Relaxed structures from a DFT study of 3-hexyne adsorbed on bare W(110)

They can include metastable forms and reference structures, such as a clean host or a free molecule. Learned potentials proposed many of the starting structures, and made any amorphous part.

A slab (C6H10W64), relaxed in r2SCAN+rVV10 with the first 32 atoms held:
80
Lattice="10.9511 0 0 -3.6504 10.3248 0 0 0 31" pbc="T T F"
W 0.913 1.291 5
W 3.65 1.291 5
W 6.388 1.291 5
W 9.126 1.291 5
W 0 3.872 5
W 2.738 3.872 5
W 5.476 3.872 5
W 8.213 3.872 5
W -0.913 6.453 5
W 1.825 6.453 5
W 4.563 6.453 5
W 7.301 6.453 5
W -1.825 9.034 5
W 0.913 9.034 5
W 3.65 9.034 5
W 6.388 9.034 5
W 0 0 7.235
W 2.738 0 7.235
W 5.476 0 7.235
W 8.213 0 7.235
W -0.913 2.581 7.235
W 1.825 2.581 7.235
W 4.563 2.581 7.235
W 7.301 2.581 7.235
W -1.825 5.162 7.235
W 0.913 5.162 7.235
W 3.65 5.162 7.235
W 6.388 5.162 7.235
W -2.738 7.744 7.235
W 0 7.744 7.235
W 2.738 7.744 7.235
W 5.476 7.744 7.235
W 0.903 1.28 9.463
W 3.639 1.295 9.487
W 6.384 1.293 9.472
W 9.124 1.29 9.479
W 0.006 3.864 9.488
W 2.74 3.87 9.497
W 5.469 3.879 9.485
W 8.214 3.871 9.474
W 1.833 6.449 9.486
W -0.911 6.452 9.473
W 4.571 6.466 9.459
W 7.302 6.452 9.481
W -1.825 9.034 9.481
W 0.913 9.034 9.473
W 3.649 9.035 9.478
W 6.388 9.034 9.483
W 0.013 0.02 11.633
W 8.215 -0.001 11.642
W 7.308 2.586 11.624
W 10.025 2.588 11.64
W -1.82 5.161 11.634
W 6.401 5.162 11.635
W 0.001 7.738 11.631
W 5.464 7.726 11.629
W 8.209 7.746 11.647
W 2.726 7.752 11.638
W -0.911 10.314 11.634
W 1.822 10.313 11.623
W 1.805 2.565 11.703
W 4.57 2.571 11.7
W 0.908 5.162 11.688
W 3.665 5.191 11.692
C 3.315 3.485 13.172
C 2.148 4.306 13.241
H 4.858 2.169 13.887
C 4.087 2.87 14.32
H 0.476 4.783 14.515
H 1.7 6.882 14.542
C 1.567 4.719 14.595
H 5.374 4.575 14.669
H 3.43 2.187 14.869
C 2.102 6.049 15.125
H 3.189 6.106 15.062
C 4.828 3.824 15.247
H 1.765 3.909 15.307
H 5.546 3.275 15.858
H 4.139 4.34 15.914
H 1.805 6.19 16.167

The free adsorbate (C6H10), relaxed in r2SCAN+rVV10:
16
C6H10
C 2.781 -0.301 0.527
C 1.843 -0.909 -0.521
C 0.535 -0.276 -0.541
C -0.536 0.276 -0.541
C -1.844 0.909 -0.519
C -2.781 0.301 0.529
H 2.936 0.76 0.334
H 3.75 -0.801 0.509
H 2.358 -0.403 1.526
H 1.724 -1.981 -0.329
H 2.299 -0.829 -1.513
H -1.725 1.981 -0.328
H -2.3 0.829 -1.511
H -2.935 -0.761 0.337
H -3.75 0.801 0.512
H -2.356 0.403 1.528

A slab (C6H10W64), relaxed in rev-vdW-DF2 with the first 32 atoms held:
80
Lattice="10.9873 0 0 -3.6624 10.3589 0 0 0 31.1023" pbc="T T F"
W 0.916 1.295 5.016
W 3.662 1.295 5.016
W 6.409 1.295 5.016
W 9.156 1.295 5.016
W 0 3.885 5.016
W 2.747 3.885 5.016
W 5.494 3.885 5.016
W 8.24 3.885 5.016
W -0.916 6.474 5.016
W 1.831 6.474 5.016
W 4.578 6.474 5.016
W 7.325 6.474 5.016
W -1.831 9.064 5.016
W 0.916 9.064 5.016
W 3.662 9.064 5.016
W 6.409 9.064 5.016
W 0 0 7.259
W 2.747 0 7.259
W 5.494 0 7.259
W 8.24 0 7.259
W -0.916 2.59 7.259
W 1.831 2.59 7.259
W 4.578 2.59 7.259
W 7.325 2.59 7.259
W -1.831 5.179 7.259
W 0.916 5.179 7.259
W 3.662 5.179 7.259
W 6.409 5.179 7.259
W -2.747 7.77 7.259
W 0 7.77 7.259
W 2.747 7.77 7.259
W 5.494 7.77 7.259
W 0.906 1.281 9.486
W 3.653 1.299 9.515
W 6.408 1.296 9.499
W 9.156 1.296 9.506
W 0.007 3.877 9.515
W 2.747 3.884 9.523
W 5.487 3.892 9.515
W 8.241 3.885 9.501
W -0.914 6.473 9.499
W 1.84 6.47 9.515
W 4.588 6.488 9.486
W 7.326 6.473 9.506
W -1.829 9.063 9.506
W 0.916 9.064 9.501
W 3.661 9.065 9.506
W 6.409 9.064 9.511
W 0.014 0.02 11.665
W 8.243 -0.001 11.676
W 1.816 2.563 11.726
W 4.591 2.58 11.724
W 7.331 2.594 11.66
W 10.06 2.591 11.671
W 0.904 5.189 11.724
W 3.678 5.206 11.725
W 6.422 5.179 11.671
W 9.151 5.175 11.66
W 5.48 7.75 11.665
W 0.002 7.775 11.659
W 2.743 7.781 11.671
W 8.238 7.77 11.676
W -0.912 10.347 11.671
W 1.83 10.352 11.659
C 3.332 3.475 13.226
C 2.163 4.295 13.227
H 4.925 2.296 14.076
H 0.582 5.483 14.088
C 4.088 2.956 14.438
C 1.415 4.816 14.444
H 0.157 3.07 14.743
H 5.314 4.725 14.735
H 3.44 2.264 15.003
H 2.072 5.5 15.008
C 0.801 3.739 15.336
C 4.698 4.034 15.332
H 1.575 3.123 15.817
H 3.923 4.625 15.839
H 5.338 3.578 16.101
H 0.189 4.197 16.126

A slab (C6H10W64), relaxed in vdW-DF2 with the first 32 atoms held:
80
Lattice="11.2424 0 0 -3.7475 10.5994 0 0 0 31.8246" pbc="T T F"
W 0.937 1.325 5.133
W 3.747 1.325 5.133
W 6.558 1.325 5.133
W 9.369 1.325 5.133
W 0 3.975 5.133
W 2.811 3.975 5.133
W 5.622 3.975 5.133
W 8.431 3.975 5.133
W -0.937 6.625 5.133
W 1.873 6.625 5.133
W 4.684 6.625 5.133
W 7.495 6.625 5.133
W -1.874 9.274 5.133
W 0.937 9.274 5.133
W 3.747 9.274 5.133
W 6.558 9.274 5.133
W 0 0 7.427
W 2.811 0 7.427
W 5.622 0 7.427
W 8.431 0 7.427
W -0.937 2.65 7.427
W 1.873 2.65 7.427
W 4.684 2.65 7.427
W 7.495 2.65 7.427
W -1.874 5.299 7.427
W 0.937 5.299 7.427
W 3.747 5.299 7.427
W 6.558 5.299 7.427
W -2.811 7.95 7.427
W 0 7.95 7.427
W 2.811 7.95 7.427
W 5.622 7.95 7.427
W 0.928 1.309 9.711
W 3.736 1.329 9.74
W 6.552 1.329 9.724
W 9.366 1.325 9.731
W 0.01 3.965 9.74
W 2.811 3.975 9.75
W 5.612 3.984 9.74
W 8.432 3.975 9.725
W -0.931 6.62 9.724
W 1.885 6.62 9.74
W 4.693 6.64 9.711
W 7.498 6.624 9.731
W -1.872 9.271 9.731
W 0.937 9.274 9.726
W 3.746 9.278 9.731
W 6.558 9.274 9.734
W 0.013 0.017 11.938
W 5.612 0.006 11.936
W 8.432 0 11.95
W 7.486 2.658 11.935
W 10.294 2.65 11.941
W -1.865 5.292 11.935
W 6.57 5.299 11.941
W -2.811 7.949 11.949
W 0.009 7.943 11.936
W 5.608 7.932 11.938
W 2.807 7.961 11.944
W -0.933 10.587 11.944
W 1.857 2.614 12.013
W 4.683 2.649 11.992
W 0.938 5.3 11.992
W 3.765 5.335 12.013
C 3.413 3.581 13.577
C 2.208 4.368 13.577
H 4.75 2.287 14.712
H 0.871 5.661 14.713
C 4.097 3.15 14.899
C 1.523 4.798 14.9
H -0.193 3.445 14.971
H 5.814 4.503 14.973
H 3.33 2.781 15.587
C 0.673 3.702 15.585
C 4.947 4.246 15.586
H 2.29 5.167 15.588
H 1.239 2.784 15.758
H 4.382 5.163 15.76
H 0.309 4.066 16.549
H 5.31 3.88 16.55
